Relaxed structures: Cmc21 Ge2ON2(010) on P6322 BaAl2O4(0001)

1 cell of Ge2ON2(010) on 2 of BaAl2O4(0001), with [001] along [11-20]; the film is strained by +1.5% and −3.5% in the plane and +0.4% along its normal. The learned potential PET-MAD placed the film on the substrate, for up to three pairs of terminations. DFT then relaxed up to 6 Å on each side of the interface, with the rest of the substrate held and the rest of the film rigid, and the same atoms of each slab alone.

The interface (20 Al, 10 Ba, 28 Ge, 28 N and 54 O atoms), relaxed in r2SCAN+rVV10:
140
Lattice="5.1834 0 0 0 8.9779 0 0 0 56" pbc="T T F"
O 2.599 1.495 7.456
O 0.008 5.984 7.456
Ba 5.179 -0.001 7.715
Ba 2.587 4.488 7.715
Al 2.592 1.497 9.186
Al 0 5.986 9.186
O 3.359 0.008 9.771
O 0.914 1.577 9.762
O 3.496 2.909 9.768
O 0.767 4.497 9.771
O 3.506 6.066 9.762
O 0.904 7.398 9.768
Al 5.182 2.993 10.245
Al 2.591 7.482 10.245
Ba 5.183 0.001 11.986
O 0 2.989 11.986
Ba 2.591 4.49 11.986
O 2.592 7.478 11.986
Al 0 2.993 13.727
Al 2.592 7.482 13.727
O 1.823 0 14.204
O 4.272 1.579 14.204
O 1.68 2.91 14.204
O 4.415 4.489 14.204
O 1.68 6.068 14.204
O 4.272 7.399 14.204
Al 2.592 1.496 14.682
Al 0 5.985 14.682
Ba 0 0 16.421
O 2.592 1.496 16.421
Ba 2.592 4.489 16.421
O 0 5.985 16.421
Al 2.592 1.496 18.16
Al 0 5.985 18.16
O 3.361 0 18.638
O 0.911 1.579 18.638
O 3.503 2.91 18.638
O 0.769 4.489 18.638
O 3.503 6.068 18.638
O 0.911 7.399 18.638
Al 0 2.993 19.115
Al 2.592 7.482 19.115
Ba 0 0 20.854
O 0 2.993 20.854
Ba 2.592 4.489 20.854
O 2.592 7.482 20.854
Al 0 2.993 22.594
Al 2.592 7.482 22.594
O 1.823 0 23.071
O 4.272 1.579 23.071
O 1.68 2.91 23.071
O 4.415 4.489 23.071
O 1.68 6.068 23.071
O 4.272 7.399 23.071
Al 2.621 1.504 23.582
Al 5.142 5.986 23.578
Ba 2.576 4.463 25.154
Ba 0.006 8.886 25.237
O 2.937 1.681 25.32
O 4.7 5.975 25.295
O 1.49 6.935 26.598
Al 0.168 5.849 26.917
Al 2.727 1.341 27.013
O 0.69 4.225 27.129
O 1.011 1.435 27.182
O 3.42 8.803 27.392
Al 2.583 7.381 27.828
Al 0.367 2.793 28.014
O 3.712 2.514 28.097
O 4.031 6.234 28.076
N 1.851 6.588 29.401
N 1.247 2.784 29.681
Ge 3.034 2.792 29.772
Ge 3.482 5.938 29.8
O 1.128 0.05 30.24
O 3.82 4.3 30.2
Ge 0.939 7.364 30.757
Ge 0.589 1.589 30.872
N 3.938 1.703 30.945
N 4.353 6.974 30.999
N 1.668 7.061 32.417
N 1.427 1.71 32.514
Ge 3.243 1.506 32.621
Ge 3.464 7.313 32.581
O 1.207 4.419 33.114
O 3.822 8.923 33.169
Ge 0.716 2.852 33.734
Ge 0.817 6.029 33.686
N 4.084 2.625 33.832
N 4.195 6.256 33.867
N 1.549 2.628 35.349
N 1.547 6.249 35.35
Ge 3.358 2.86 35.485
Ge 3.357 6.018 35.486
O 1.232 8.929 36
O 3.824 4.439 36.082
Ge 0.764 1.531 36.593
Ge 0.767 7.348 36.594
N 4.138 1.76 36.729
N 4.14 7.119 36.728
N 1.547 1.76 38.234
N 1.549 7.117 38.233
Ge 3.357 1.529 38.369
Ge 3.358 7.349 38.369
O 1.232 4.44 38.884
O 3.824 8.928 38.966
Ge 0.767 2.859 39.478
Ge 0.764 6.02 39.477
N 4.14 2.63 39.612
N 4.138 6.249 39.613
N 1.549 2.628 41.116
N 1.547 6.249 41.118
Ge 3.358 2.86 41.253
Ge 3.357 6.018 41.253
O 3.824 4.439 41.849
O 1.232 8.929 41.768
Ge 0.764 1.531 42.361
Ge 0.767 7.348 42.361
N 4.138 1.76 42.497
N 4.14 7.119 42.496
N 1.551 1.789 43.989
N 1.552 7.092 43.989
Ge 3.36 1.551 44.139
Ge 3.361 7.327 44.138
O 3.767 8.928 44.738
O 1.294 4.439 44.839
Ge 0.759 2.834 45.263
Ge 0.759 6.046 45.263
N 4.134 2.663 45.372
N 4.134 6.218 45.373
N 1.588 2.372 46.856
N 1.587 6.51 46.857
Ge 3.381 2.782 47.076
Ge 3.38 6.1 47.075
O 3.543 4.441 47.618
Ge 0.573 1.43 48
Ge 0.572 7.457 47.996
N 4.086 1.653 48.277
N 4.087 7.227 48.278
O 1.352 8.931 48.56

The strained slab of Cmc21 Ge2ON2(010) alone (28 Ge, 28 N and 14 O atoms), relaxed in r2SCAN+rVV10:
70
Lattice="5.1834 0 0 0 8.9779 0 0 0 33.6" pbc="T T F"
O 3.954 4.44 7.163
N 1.496 2.732 7.423
N 1.495 6.146 7.425
Ge 3.164 2.971 7.718
Ge 3.163 5.91 7.717
O 0.979 8.929 8.087
Ge 0.795 1.606 8.638
Ge 0.794 7.274 8.639
N 4.188 2.027 8.861
N 4.187 6.853 8.862
N 1.547 1.73 10.344
N 1.546 7.15 10.345
Ge 3.357 1.56 10.449
Ge 3.356 7.319 10.45
O 3.914 8.928 10.847
O 1.201 4.44 10.986
Ge 0.776 2.837 11.579
Ge 0.775 6.042 11.58
N 4.149 2.601 11.732
N 4.147 6.278 11.732
N 1.553 2.628 13.225
N 1.551 6.249 13.226
Ge 3.362 2.86 13.361
Ge 3.361 6.018 13.361
O 1.236 8.929 13.876
O 3.828 4.439 13.958
Ge 0.768 1.531 14.469
Ge 0.771 7.348 14.47
N 4.142 1.76 14.605
N 4.144 7.119 14.604
N 1.551 1.76 16.11
N 1.553 7.117 16.108
Ge 3.361 1.529 16.245
Ge 3.362 7.349 16.245
O 1.236 4.44 16.76
O 3.828 8.928 16.841
Ge 0.771 2.859 17.354
Ge 0.768 6.02 17.353
N 4.144 2.63 17.488
N 4.142 6.249 17.489
N 1.553 2.628 18.992
N 1.551 6.249 18.994
Ge 3.362 2.86 19.129
Ge 3.361 6.018 19.129
O 1.236 8.929 19.644
O 3.828 4.439 19.725
Ge 0.768 1.531 20.237
Ge 0.771 7.348 20.237
N 4.142 1.76 20.373
N 4.144 7.119 20.372
N 1.555 1.789 21.864
N 1.556 7.093 21.865
Ge 3.364 1.551 22.015
Ge 3.365 7.327 22.014
O 3.771 8.928 22.614
O 1.298 4.44 22.715
Ge 0.764 2.834 23.139
Ge 0.763 6.046 23.138
N 4.138 2.663 23.247
N 4.138 6.218 23.248
N 1.592 2.372 24.732
N 1.591 6.511 24.733
Ge 3.385 2.782 24.952
Ge 3.384 6.1 24.951
O 3.547 4.441 25.494
Ge 0.577 1.43 25.876
Ge 0.576 7.458 25.872
N 4.09 1.653 26.153
N 4.091 7.227 26.154
O 1.356 8.932 26.436

The interface (20 Al, 10 Ba, 28 Ge, 28 N and 54 O atoms), relaxed in r2SCAN+rVV10:
140
Lattice="5.1834 0 0 0 8.9779 0 0 0 53.76" pbc="T T F"
Al 2.585 1.495 6.594
Al 5.177 5.984 6.594
O 3.333 0.004 6.812
O 0.919 1.592 6.804
O 3.5 2.888 6.824
O 0.742 4.493 6.812
O 3.511 6.081 6.804
O 0.908 7.376 6.824
Al 5.178 2.991 7.244
Al 2.587 7.48 7.244
Ba 5.179 -0.001 8.978
O 0.004 2.99 8.994
Ba 2.587 4.488 8.978
O 2.596 7.479 8.994
Al 0 2.993 10.733
Al 2.592 7.482 10.733
O 1.823 0 11.21
O 4.272 1.579 11.21
O 1.68 2.91 11.21
O 4.415 4.489 11.21
O 1.68 6.068 11.21
O 4.272 7.399 11.21
Al 2.592 1.496 11.688
Al 0 5.985 11.688
Ba 0 0 13.427
O 2.592 1.496 13.427
Ba 2.592 4.489 13.427
O 0 5.985 13.427
Al 2.592 1.496 15.166
Al 0 5.985 15.166
O 3.361 0 15.643
O 0.911 1.579 15.643
O 3.503 2.91 15.643
O 0.769 4.489 15.643
O 3.503 6.068 15.643
O 0.911 7.399 15.643
Al 0 2.993 16.121
Al 2.592 7.482 16.121
Ba 0 0 17.86
O 0 2.993 17.86
Ba 2.592 4.489 17.86
O 2.592 7.482 17.86
Al 0 2.993 19.599
Al 2.592 7.482 19.599
O 1.823 0 20.077
O 4.272 1.579 20.077
O 1.68 2.91 20.077
O 4.415 4.489 20.077
O 1.68 6.068 20.077
O 4.272 7.399 20.077
Al 2.592 1.496 20.554
Al 0 5.985 20.554
Ba 0.066 0.179 22.153
O 2.84 1.311 22.295
Ba 2.44 4.53 22.266
O 5.077 5.905 22.312
O 1.093 2.547 23.725
Al 2.573 1.669 24.006
Al 4.722 6.29 23.988
O 2.975 6.446 24.263
O 0.318 7.804 24.329
O 3.724 2.752 24.729
O 2.576 0.231 24.979
Al 0.175 3.284 24.982
O 0.196 5.016 24.978
Al 1.896 7.612 25.063
O 0.904 2.776 26.548
Ba 2.918 4.808 26.486
Ba 4.625 0.406 26.589
O 1.466 7.217 26.742
N 4.041 6.871 27.992
N 3.85 3.01 28.16
Ge 0.414 3.24 28.235
Ge 0.596 6.604 28.186
O 1.067 4.89 28.295
O 3.474 0.399 28.912
Ge 3.238 7.674 29.391
Ge 3.114 2.054 29.46
N 1.296 2.287 29.536
N 1.443 7.406 29.586
N 3.898 2.159 31.12
N 3.991 7.512 31.062
Ge 0.529 1.98 31.185
Ge 0.612 7.74 31.183
O 1.052 0.385 31.685
O 3.594 4.857 31.731
Ge 3.146 3.274 32.344
Ge 3.185 6.458 32.322
N 1.334 3.045 32.457
N 1.379 6.7 32.478
N 3.95 3.055 33.968
N 3.948 6.676 33.969
Ge 0.576 3.287 34.104
Ge 0.575 6.445 34.104
O 3.633 0.378 34.619
O 1.042 4.866 34.701
Ge 3.165 1.958 35.212
Ge 3.168 7.775 35.213
N 1.355 2.187 35.349
N 1.357 7.546 35.347
N 3.948 2.187 36.853
N 3.95 7.544 36.851
Ge 0.575 1.956 36.988
Ge 0.576 7.776 36.988
O 3.633 4.867 37.503
O 1.042 0.377 37.585
Ge 3.168 3.286 38.097
Ge 3.165 6.447 38.096
N 1.357 3.057 38.231
N 1.355 6.676 38.232
N 3.95 3.055 39.735
N 3.948 6.676 39.737
Ge 0.576 3.287 39.872
Ge 0.575 6.445 39.872
O 3.633 0.378 40.387
O 1.042 4.866 40.468
Ge 3.165 1.958 40.98
Ge 3.168 7.775 40.98
N 1.355 2.187 41.116
N 1.357 7.546 41.115
N 3.952 2.216 42.608
N 3.953 7.519 42.608
Ge 0.578 1.978 42.758
Ge 0.578 7.754 42.757
O 0.985 0.377 43.357
O 3.695 4.867 43.458
Ge 3.16 3.261 43.882
Ge 3.16 6.473 43.882
N 1.352 3.09 43.991
N 1.352 6.645 43.992
N 3.989 2.799 45.475
N 3.988 6.937 45.476
Ge 0.598 3.209 45.695
Ge 0.598 6.527 45.694
O 0.761 4.868 46.237
Ge 2.974 1.857 46.619
Ge 2.973 7.885 46.615
N 1.304 2.08 46.896
N 1.305 7.654 46.897
O 3.753 0.381 47.179

The interface (20 Al, 10 Ba, 28 Ge, 28 N and 54 O atoms), relaxed in r2SCAN+rVV10:
140
Lattice="5.1834 0 0 0 8.9779 0 0 0 56" pbc="T T F"
Al 2.585 1.495 7.386
Al 5.177 5.984 7.386
O 3.333 0.004 7.604
O 0.919 1.592 7.596
O 3.5 2.888 7.616
O 0.742 4.493 7.604
O 3.511 6.081 7.596
O 0.908 7.376 7.616
Al 5.178 2.991 8.036
Al 2.587 7.48 8.036
Ba 5.179 -0.001 9.77
O 0.004 2.99 9.786
Ba 2.587 4.488 9.77
O 2.596 7.479 9.786
Al 0 2.993 11.525
Al 2.592 7.482 11.525
O 1.823 0 12.002
O 4.272 1.579 12.002
O 1.68 2.91 12.002
O 4.415 4.489 12.002
O 1.68 6.068 12.002
O 4.272 7.399 12.002
Al 2.592 1.496 12.48
Al 0 5.985 12.48
Ba 0 0 14.219
O 2.592 1.496 14.219
Ba 2.592 4.489 14.219
O 0 5.985 14.219
Al 2.592 1.496 15.958
Al 0 5.985 15.958
O 3.361 0 16.435
O 0.911 1.579 16.435
O 3.503 2.91 16.435
O 0.769 4.489 16.435
O 3.503 6.068 16.435
O 0.911 7.399 16.435
Al 0 2.993 16.913
Al 2.592 7.482 16.913
Ba 0 0 18.652
O 0 2.993 18.652
Ba 2.592 4.489 18.652
O 2.592 7.482 18.652
Al 0 2.993 20.391
Al 2.592 7.482 20.391
O 1.823 0 20.869
O 4.272 1.579 20.869
O 1.68 2.91 20.869
O 4.415 4.489 20.869
O 1.68 6.068 20.869
O 4.272 7.399 20.869
Al 2.592 1.496 21.346
Al 0 5.985 21.346
Ba 0.056 0.2 22.976
O 2.861 1.374 23.101
Ba 2.479 4.509 23.059
O 5.066 5.772 23.084
O 0.986 2.265 24.605
Al 2.606 1.662 24.83
Al 4.92 6.204 24.768
O 0.632 7.671 24.904
O 3.21 6.479 25.175
O 3.603 2.941 25.505
O 0.396 4.871 25.707
Al 0.142 3.134 25.81
Al 2.077 7.696 25.815
O 2.815 0.283 25.867
Ba 2.96 4.879 27.18
O 0.863 2.608 27.429
O 1.511 7.413 27.524
Ba 2.787 0.637 28.469
O 0.83 5.032 28.553
Ge 0.579 6.752 28.878
Ge 0.381 3.379 28.968
N 4.03 7.127 29.004
N 3.83 3.061 29.103
N 1.489 7.04 30.449
N 1.343 3.1 30.508
Ge 3.282 6.695 30.593
Ge 3.136 3.461 30.699
O 1.003 0.559 31.191
O 3.513 5.077 31.269
Ge 0.55 2.137 31.832
Ge 0.639 7.918 31.802
N 3.928 2.371 31.97
N 4.018 7.71 31.95
N 1.403 7.688 33.444
N 1.362 2.343 33.457
Ge 3.174 2.116 33.605
Ge 3.213 7.921 33.577
O 1.061 5.025 34.107
O 3.653 0.535 34.189
Ge 0.596 3.444 34.701
Ge 0.594 6.605 34.7
N 3.969 3.215 34.835
N 3.967 6.833 34.837
N 1.378 3.213 36.34
N 1.377 6.834 36.341
Ge 3.188 3.445 36.476
Ge 3.186 6.603 36.477
O 1.061 0.536 36.991
O 3.653 5.024 37.073
Ge 0.594 2.116 37.584
Ge 0.596 7.933 37.585
N 3.967 2.344 37.721
N 3.969 7.704 37.719
N 1.377 2.345 39.225
N 1.378 7.702 39.224
Ge 3.186 2.114 39.36
Ge 3.188 7.933 39.36
O 1.061 5.025 39.875
O 3.653 0.535 39.957
Ge 0.596 3.444 40.469
Ge 0.594 6.605 40.468
N 3.969 3.215 40.603
N 3.967 6.833 40.604
N 1.378 3.213 42.107
N 1.377 6.834 42.109
Ge 3.188 3.445 42.244
Ge 3.186 6.603 42.244
O 1.061 0.536 42.759
O 3.653 5.024 42.84
Ge 0.602 2.12 43.35
Ge 0.603 7.928 43.351
N 3.976 2.343 43.48
N 3.976 7.706 43.479
N 1.387 2.349 44.984
N 1.386 7.703 44.984
Ge 3.186 2.102 45.103
Ge 3.185 7.946 45.102
O 0.932 5.027 45.57
O 3.644 0.535 45.712
Ge 0.642 3.43 46.277
Ge 0.639 6.625 46.279
N 4.003 3.175 46.372
N 3.999 6.871 46.369
Ge 3.014 3.639 47.77
Ge 3.011 6.416 47.769
N 1.357 3.218 47.921
N 1.353 6.831 47.924
O 3.731 5.028 48.62

The strained slab of Cmc21 Ge2ON2(010) alone (28 Ge, 28 N and 14 O atoms), relaxed in r2SCAN+rVV10:
70
Lattice="5.1834 0 0 0 8.9779 0 0 0 33.6" pbc="T T F"
O 1.206 4.889 6.672
N 3.983 3.085 7.329
N 3.981 6.69 7.329
Ge 0.462 3.496 7.486
Ge 0.461 6.281 7.486
N 1.459 3.025 8.886
N 1.457 6.75 8.887
Ge 3.278 3.286 8.976
Ge 3.277 6.491 8.976
O 1.122 0.399 9.565
O 3.551 4.888 9.68
Ge 0.646 1.968 10.163
Ge 0.644 7.809 10.163
N 4.029 2.213 10.281
N 4.028 7.563 10.282
N 1.436 2.214 11.787
N 1.434 7.562 11.788
Ge 3.246 1.985 11.917
Ge 3.245 7.789 11.917
O 1.111 4.888 12.436
O 3.704 0.398 12.517
Ge 0.646 3.307 13.029
Ge 0.644 6.468 13.029
N 4.02 3.078 13.164
N 4.018 6.697 13.165
N 1.429 3.076 14.668
N 1.427 6.697 14.669
Ge 3.238 3.308 14.805
Ge 3.237 6.466 14.805
O 1.111 0.399 15.319
O 3.704 4.887 15.401
Ge 0.644 1.979 15.912
Ge 0.646 7.796 15.913
N 4.018 2.208 16.049
N 4.02 7.567 16.047
N 1.427 2.208 17.553
N 1.429 7.565 17.552
Ge 3.237 1.978 17.689
Ge 3.238 7.797 17.688
O 1.111 4.888 18.203
O 3.704 0.398 18.285
Ge 0.646 3.307 18.797
Ge 0.644 6.468 18.796
N 4.02 3.078 18.931
N 4.018 6.697 18.933
N 1.429 3.076 20.436
N 1.427 6.697 20.437
Ge 3.238 3.308 20.572
Ge 3.237 6.466 20.572
O 1.111 0.399 21.087
O 3.704 4.887 21.169
Ge 0.653 1.984 21.678
Ge 0.653 7.792 21.679
N 4.027 2.207 21.808
N 4.027 7.569 21.807
N 1.437 2.212 23.312
N 1.436 7.567 23.312
Ge 3.236 1.966 23.431
Ge 3.236 7.809 23.43
O 0.982 4.891 23.898
O 3.694 0.399 24.041
Ge 0.693 3.293 24.605
Ge 0.69 6.488 24.608
N 4.053 3.038 24.701
N 4.05 6.734 24.697
Ge 3.065 3.502 26.098
Ge 3.062 6.279 26.098
N 1.408 3.081 26.249
N 1.404 6.694 26.253
O 3.781 4.892 26.949
